Relaxed crystal structures

Zn2InPN4 (Pmn21), relaxed in HSE06:
{"group": "Pmn2_1", "cell": {"a": 6.377, "b": 5.531, "c": 5.222}, "sites": [["Zn", "4b", 0.2476, 0.169, 0], ["In", "2a", 0, 0.3494, 0.499], ["P", "2a", 0, 0.68, 0.0019], ["N", "2a", 0, 0.3927, 0.9091], ["N", "2a", 0, 0.6939, 0.317], ["N", "4b", 0.2101, 0.8209, 0.8886]]}

LiZnInWN4 (Pc), relaxed in HSE06:
{"group": "Pn", "cell": {"a": 6.773, "b": 5.745, "c": 5.396, "beta": 90.11}, "sites": [["W", "2a", 0, 0.6724, 0], ["Li", "2a", -0.0009, 0.3414, 0.4938], ["Zn", "2a", 0.2468, 0.1776, -0.0005], ["In", "2a", 0.7528, 0.1673, -0.0017], ["N", "2a", 0.006, 0.364, 0.8915], ["N", "2a", 0.9924, 0.6835, 0.3431], ["N", "2a", 0.2248, 0.8317, 0.8954], ["N", "2a", 0.7728, 0.815, 0.8781]]}

NaZnInWN4 (Pc), relaxed in HSE06:
{"group": "Pn", "cell": {"a": 7.08, "b": 5.793, "c": 5.515, "beta": 90.13}, "sites": [["W", "2a", 0, 0.6852, 0], ["Na", "2a", -0.0009, 0.3353, 0.4844], ["Zn", "2a", 0.2456, 0.1753, -0.0021], ["In", "2a", 0.7545, 0.1684, -0.0035], ["N", "2a", 0.0054, 0.3678, 0.9264], ["N", "2a", 0.9928, 0.7269, 0.3336], ["N", "2a", 0.2104, 0.8378, 0.8815], ["N", "2a", 0.7888, 0.8236, 0.8651]]}

NaZnInMoN4 (Pc), relaxed in HSE06:
{"group": "Pn", "cell": {"a": 7.064, "b": 5.779, "c": 5.502, "beta": 90.13}, "sites": [["Mo", "2a", 0, 0.6862, 0], ["Na", "2a", -0.001, 0.3368, 0.4842], ["Zn", "2a", 0.2452, 0.1763, -0.0023], ["In", "2a", 0.7548, 0.1689, -0.0037], ["N", "2a", 0.0056, 0.3694, 0.9269], ["N", "2a", 0.9925, 0.7276, 0.3321], ["N", "2a", 0.2094, 0.838, 0.8823], ["N", "2a", 0.7897, 0.8229, 0.8651]]}

Zn2In3VO9 (Cmcm), relaxed in HSE06:
{"group": "Cmcm", "cell": {"a": 10.058, "b": 5.81, "c": 12.108}, "sites": [["V", "4c", 0, 0.334, 0.25], ["Zn", "8g", 0.3338, 0.3322, 0.25], ["In", "4a", 0, 0, 0], ["In", "8e", 0.3309, 0, 0], ["O", "4c", 0, 0.042, 0.25], ["O", "8g", 0.1471, 0.4787, 0.25], ["O", "8f", 0, 0.3362, 0.0873], ["O", "16h", 0.3348, 0.3318, 0.0851]]}

Zn3In2MoO9 (Cmcm), relaxed in HSE06:
{"group": "Cmcm", "cell": {"a": 10.108, "b": 5.866, "c": 12.004}, "sites": [["Mo", "4c", 0, 0.3338, 0.25], ["Zn", "8g", 0.3369, 0.3268, 0.25], ["Zn", "4a", 0, 0, 0], ["In", "8e", 0.3236, 0, 0], ["O", "4c", 0, 0.0335, 0.25], ["O", "8g", 0.1562, 0.4782, 0.25], ["O", "8f", 0, 0.3503, 0.0914], ["O", "16h", 0.3398, 0.3283, 0.0836]]}

ZnInVO4F2 (Pna21), relaxed in r2SCAN:
{"group": "Pbn2_1", "cell": {"a": 5.024, "b": 9.689, "c": 9.294}, "sites": [["V", "4a", 0.3972, 0.943, 0.25], ["In", "4a", 0.9, 0.1354, 0.0804], ["Zn", "4a", 0.896, 0.1314, 0.4158], ["O", "4a", 0.7018, 0.0265, 0.2515], ["O", "4a", 0.4524, 0.7683, 0.2505], ["O", "4a", 0.229, 0.9912, 0.0973], ["O", "4a", 0.2168, 0.9926, 0.399], ["F", "4a", 0.5662, 0.2563, 0.0649], ["F", "4a", 0.5782, 0.2476, 0.425]]}

ZnInVO4F2 (Pna21), relaxed in HSE06:
{"group": "Pbn2_1", "cell": {"a": 5.048, "b": 9.7, "c": 9.372}, "sites": [["V", "4a", 0.3945, 0.9437, 0.25], ["In", "4a", 0.8975, 0.1352, 0.0813], ["Zn", "4a", 0.8939, 0.1308, 0.4153], ["O", "4a", 0.6937, 0.0294, 0.2506], ["O", "4a", 0.4555, 0.7715, 0.2483], ["O", "4a", 0.2239, 0.9915, 0.1013], ["O", "4a", 0.2152, 0.9898, 0.3973], ["F", "4a", 0.5705, 0.2576, 0.0612], ["F", "4a", 0.5807, 0.2484, 0.4294]]}

ZnIn(AsO4)F2 (Pna21), relaxed in r2SCAN:
{"group": "Pbn2_1", "cell": {"a": 4.964, "b": 9.635, "c": 9.266}, "sites": [["As", "4a", 0.3963, 0.943, 0.25], ["In", "4a", 0.8974, 0.1365, 0.0808], ["Zn", "4a", 0.8934, 0.1317, 0.4172], ["O", "4a", 0.7027, 0.0224, 0.2519], ["O", "4a", 0.446, 0.769, 0.2514], ["O", "4a", 0.2325, 0.9942, 0.0977], ["O", "4a", 0.2212, 0.9938, 0.3987], ["F", "4a", 0.5607, 0.2577, 0.0691], ["F", "4a", 0.5723, 0.2474, 0.4227]]}

Zn3In2VO8F (Cmc21), relaxed in HSE06:
{"group": "Cmc2_1", "cell": {"a": 9.986, "b": 5.76, "c": 12.223}, "sites": [["V", "4a", 0, 0.3331, 0.231], ["Zn", "8b", 0.3367, 0.3286, 0.2554], ["Zn", "4a", 0, 0.0047, 0.005], ["In", "8b", 0.3191, -0.001, 0.0041], ["O", "4a", 0, 0.0463, 0.2569], ["O", "8b", 0.1469, 0.4716, 0.2581], ["O", "4a", 0, 0.3414, 0.0888], ["F", "4a", 0, 0.3419, 0.4234], ["O", "8b", 0.3405, 0.3249, 0.0894], ["O", "8b", 0.3402, 0.3271, 0.4207]]}

Zn2In3VO9 (Cm), relaxed in HSE06:
{"group": "Cm", "cell": {"a": 5.798, "b": 10.036, "c": 6.385, "beta": 107.6}, "sites": [["In", "2a", 0, 0, 0], ["In", "4b", -0.005, 0.3307, -0.001], ["V", "2a", 0.4982, 0, 0.5023], ["Zn", "4b", 0.4943, 0.3339, 0.4956], ["O", "2a", 0.2016, 0, 0.4886], ["O", "4b", 0.6393, 0.1471, 0.4909], ["O", "2a", 0.3903, 0, 0.1649], ["O", "4b", 0.3826, 0.3356, 0.1652], ["O", "2a", 0.6014, 0, 0.8149], ["O", "4b", 0.6053, 0.3341, 0.8238]]}

Zn2In2RhVO9 (Cmcm), relaxed in r2SCAN:
{"group": "Cmcm", "cell": {"a": 9.936, "b": 5.719, "c": 12.035}, "sites": [["V", "4c", 0, 0.3276, 0.25], ["Zn", "8g", 0.3364, 0.3321, 0.25], ["Rh", "4a", 0, 0, 0], ["In", "8e", 0.3306, 0, 0], ["O", "4c", 0, 0.0331, 0.25], ["O", "8g", 0.1506, 0.4785, 0.25], ["O", "8f", 0, 0.3146, 0.0852], ["O", "16h", 0.3424, 0.3383, 0.0834]]}

Zn2In2RhVO9 (C2221), relaxed in HSE06:
{"group": "C222_1", "cell": {"a": 9.912, "b": 5.726, "c": 11.997}, "sites": [["V", "4b", 0, 0.3371, 0.25], ["Zn", "8c", 0.332, 0.3324, 0.2501], ["Rh", "4a", 0.3298, 0, 0], ["In", "4a", -0.002, 0, 0], ["In", "4a", 0.6672, 0, 0], ["O", "4b", 0, 0.0397, 0.25], ["O", "8c", 0.1481, 0.4822, 0.2405], ["O", "8c", 0.9872, 0.3454, 0.0857], ["O", "8c", 0.3332, 0.3158, 0.0828], ["O", "8c", 0.6728, 0.3423, 0.0823]]}

Zn2In2RhVO9 (Cm), relaxed in HSE06:
{"group": "Cm", "cell": {"a": 5.724, "b": 9.904, "c": 6.318, "beta": 107.87}, "sites": [["Rh", "2a", 0, 0, 0], ["In", "4b", -0.0012, 0.3302, 0.0151], ["V", "2a", 0.5076, 0, 0.5197], ["Zn", "4b", 0.4985, 0.3371, 0.5057], ["O", "2a", 0.2156, 0, 0.5177], ["O", "4b", 0.6394, 0.1504, 0.4898], ["O", "2a", 0.3669, 0, 0.1682], ["O", "4b", 0.3941, 0.3462, 0.1698], ["O", "2a", 0.6271, 0, 0.8304], ["O", "4b", 0.6038, 0.3395, 0.8386]]}

Zn2In2RhVO9 (C2/m), relaxed in HSE06:
{"group": "C2/m", "cell": {"a": 12.988, "b": 9.662, "c": 5.947, "beta": 100.75}, "sites": [["V", "4i", 0.0904, 0, 0.7879], ["Zn", "8j", 0.0803, 0.349, 0.7921], ["Rh", "4i", 0.3381, 0, 0.6789], ["In", "8j", 0.3351, 0.3233, 0.6934], ["O", "4i", 0.1543, 0, 0.071], ["O", "8j", 0.1604, 0.3432, 0.0959], ["O", "4i", 0.511, 0, 0.2654], ["O", "8j", 0.4853, 0.3584, 0.2516], ["O", "4i", 0.8308, 0, 0.4252], ["O", "8j", 0.8292, 0.3397, 0.4416]]}

Zn4In5RhV2O18 (C2/m), relaxed in r2SCAN:
{"group": "C2/m", "cell": {"a": 5.753, "b": 9.977, "c": 12.702, "beta": 107.38}, "sites": [["Rh", "2a", 0, 0, 0], ["In", "4g", 0, 0.3306, 0], ["In", "2c", 0, 0, 0.5], ["In", "4h", 0, 0.3311, 0.5], ["V", "4i", 0.4942, 0, 0.2464], ["Zn", "8j", 0.4975, 0.3351, 0.2471], ["O", "4i", 0.2032, 0, 0.2519], ["O", "8j", 0.6418, 0.1493, 0.2432], ["O", "4i", 0.3681, 0, 0.0832], ["O", "8j", 0.3939, 0.3426, 0.0823], ["O", "4i", 0.6077, 0, 0.4104], ["O", "8j", 0.6095, 0.3341, 0.4125]]}

Zn4In5RhV2O18 (C2/m), relaxed in HSE06:
{"group": "C2/m", "cell": {"a": 5.746, "b": 9.972, "c": 12.704, "beta": 107.39}, "sites": [["Rh", "2a", 0, 0, 0], ["In", "4g", 0, 0.3307, 0], ["In", "2c", 0, 0, 0.5], ["In", "4h", 0, 0.3311, 0.5], ["V", "4i", 0.4933, 0, 0.2463], ["Zn", "8j", 0.4966, 0.3351, 0.2469], ["O", "4i", 0.2056, 0, 0.252], ["O", "8j", 0.6394, 0.1478, 0.2435], ["O", "4i", 0.3683, 0, 0.0833], ["O", "8j", 0.3934, 0.3429, 0.0815], ["O", "4i", 0.6073, 0, 0.4102], ["O", "8j", 0.6098, 0.3342, 0.4131]]}

Zn4In5RhV2O18 (C2/m), relaxed in HSE06:
{"group": "C2/m", "cell": {"a": 5.761, "b": 9.99, "c": 12.064, "beta": 89.85}, "sites": [["Rh", "2a", 0, 0, 0], ["In", "4g", 0, 0.3309, 0], ["In", "2c", 0, 0, 0.5], ["In", "4h", 0, 0.3306, 0.5], ["V", "4i", 0.3303, 0, 0.2481], ["Zn", "8j", 0.3321, 0.3354, 0.2471], ["O", "4i", 0.0386, 0, 0.2538], ["O", "8j", 0.4773, 0.148, 0.2438], ["O", "4i", 0.3125, 0, 0.0837], ["O", "8j", 0.3392, 0.343, 0.0815], ["O", "4i", 0.3395, 0, 0.4107], ["O", "8j", 0.3312, 0.3348, 0.4137]]}
